Relaxed surfaces of Hf2Ti2C3 (C2/m)

Miller indices refer to the conventional cell with roughly a = 10.7 Å, b = 3.2 Å, c = 5.4 Å, beta = 103.4°. A slab's termination, or an adsorbate's site, needn't be the most stable one. Unless it was free, the lattice is the bulk crystal's, which may come from another functional.

A (001) slab (9 C, 6 Hf and 6 Ti atoms), relaxed in r2SCAN:
21
Lattice="3.2222 0 0 1.6111 5.3569 0 0 0 29.3154" pbc="T T F"
Ti 3.222 2.325 7.618
C 1.611 3.547 8
Hf 3.222 5.116 8.703
C 3.222 1.251 9.35
Hf 1.611 2.686 10.151
C 3.222 4.263 10.747
Ti 3.222 0.188 11.265
Ti 3.222 3.616 12.784
C 1.611 4.904 13.291
Hf 1.611 1.101 13.95
C 3.222 2.555 14.658
Hf 1.611 4.009 15.365
C 1.611 0.205 16.024
Ti 3.222 1.493 16.531
Ti 3.222 4.922 18.05
C 3.222 0.847 18.569
Hf 1.611 2.424 19.164
C 3.222 3.859 19.965
Hf 1.611 5.351 20.612
C 1.611 1.563 21.315
Ti 3.222 2.785 21.697

A (31-1) slab (15 C, 10 Hf and 10 Ti atoms), relaxed in r2SCAN:
35
Lattice="6.3159 0 0 2.7666 6.2817 0 0 0 24.514" pbc="T T F"
C 0.02 0.014 7.615
Ti 1.293 1.715 7.661
C 2.901 3.122 7.659
C 6.136 3.153 7.666
Hf 4.444 4.739 7.748
Hf 4.601 1.536 7.768
Ti 7.742 4.597 7.865
Ti 6.041 3.213 9.837
C 4.67 1.551 9.933
Hf 0.067 0.031 9.961
Hf 2.949 3.069 10.001
C 4.502 4.717 9.953
C 7.588 4.67 9.96
Ti 6.104 6.134 10.086
Ti 4.395 4.776 12.085
Hf 4.725 1.578 12.235
C 5.936 6.226 12.234
C 3.028 3.101 12.257
Hf 7.647 4.623 12.279
C 2.887 6.257 12.28
Ti 1.662 1.426 12.429
Ti 6.268 0.068 14.428
Hf 3.107 3.133 14.513
C 1.554 1.484 14.561
C 4.785 1.532 14.554
C 7.702 4.651 14.581
Hf 5.989 6.171 14.553
Ti 6.331 2.989 14.677
Ti 4.63 1.605 16.649
Hf 7.771 4.666 16.746
Hf 1.613 1.463 16.766
C 6.237 3.049 16.848
C 3.156 3.08 16.855
Ti 4.764 4.486 16.853
C 6.037 6.188 16.899

A (101) slab (15 C, 10 Hf and 10 Ti atoms), relaxed in r2SCAN:
35
Lattice="3.2222 0 0 0 13.1021 0 0 0 23.7515" pbc="T T F"
C 1.611 8.191 7.506
C 1.611 1.707 7.57
Ti 0 3.023 7.62
Ti 0 6.871 7.646
Hf 0 9.916 7.594
C 1.611 11.537 7.579
Hf 0 13.091 7.759
C 0 3.269 9.645
Hf 1.611 4.976 9.64
Ti 1.611 1.876 9.749
C 0 6.607 9.685
Hf 1.611 8.235 9.837
C 0 9.914 9.784
Ti 1.611 11.302 9.766
Hf 0 0.081 11.827
Ti 0 6.369 11.838
C 1.611 1.691 11.876
Hf 0 3.3 11.924
C 1.611 4.995 11.881
Ti 0 10.114 11.913
C 1.611 11.488 11.87
Hf 1.611 8.248 13.915
Ti 1.611 1.505 14.003
Ti 1.611 5.181 13.986
C 0 6.57 13.967
C 0 0.112 14.107
C 0 9.877 14.066
Hf 1.611 11.508 14.111
Hf 0 3.393 15.992
Ti 0 0.358 16.132
Ti 0 9.612 16.106
C 1.611 1.675 16.182
C 1.611 4.946 16.173
Hf 0 6.567 16.158
C 1.611 8.293 16.245

A (201) slab (12 C, 8 Hf and 8 Ti atoms), relaxed in r2SCAN:
28
Lattice="3.2222 0 0 1.6111 8.4788 0 0 0 27.4084" pbc="T T F"
Ti 3.222 0.255 7.609
C 3.222 7.496 7.879
Hf 1.611 5.899 8.531
C 3.222 4.368 8.71
Hf 1.611 2.791 9.046
C 3.222 1.097 9.459
Ti 3.222 8.248 9.94
Ti 3.222 4.633 10.874
C 1.611 3.301 11.228
Hf 3.222 1.683 11.668
C 1.611 0.103 12.032
Hf 1.611 6.999 12.38
C 3.222 5.363 12.85
Ti 1.611 4.042 13.251
Ti 1.611 0.437 14.157
C 1.611 7.594 14.558
Hf 3.222 5.958 15.028
C 1.611 4.376 15.377
Hf 3.222 2.796 15.741
C 1.611 1.178 16.18
Ti 1.611 8.324 16.535
Ti 1.611 4.71 17.469
C 3.222 3.382 17.949
Hf 1.611 1.688 18.363
C 3.222 0.111 18.698
Hf 3.222 7.058 18.877
C 1.611 5.462 19.529
Ti 3.222 4.223 19.799
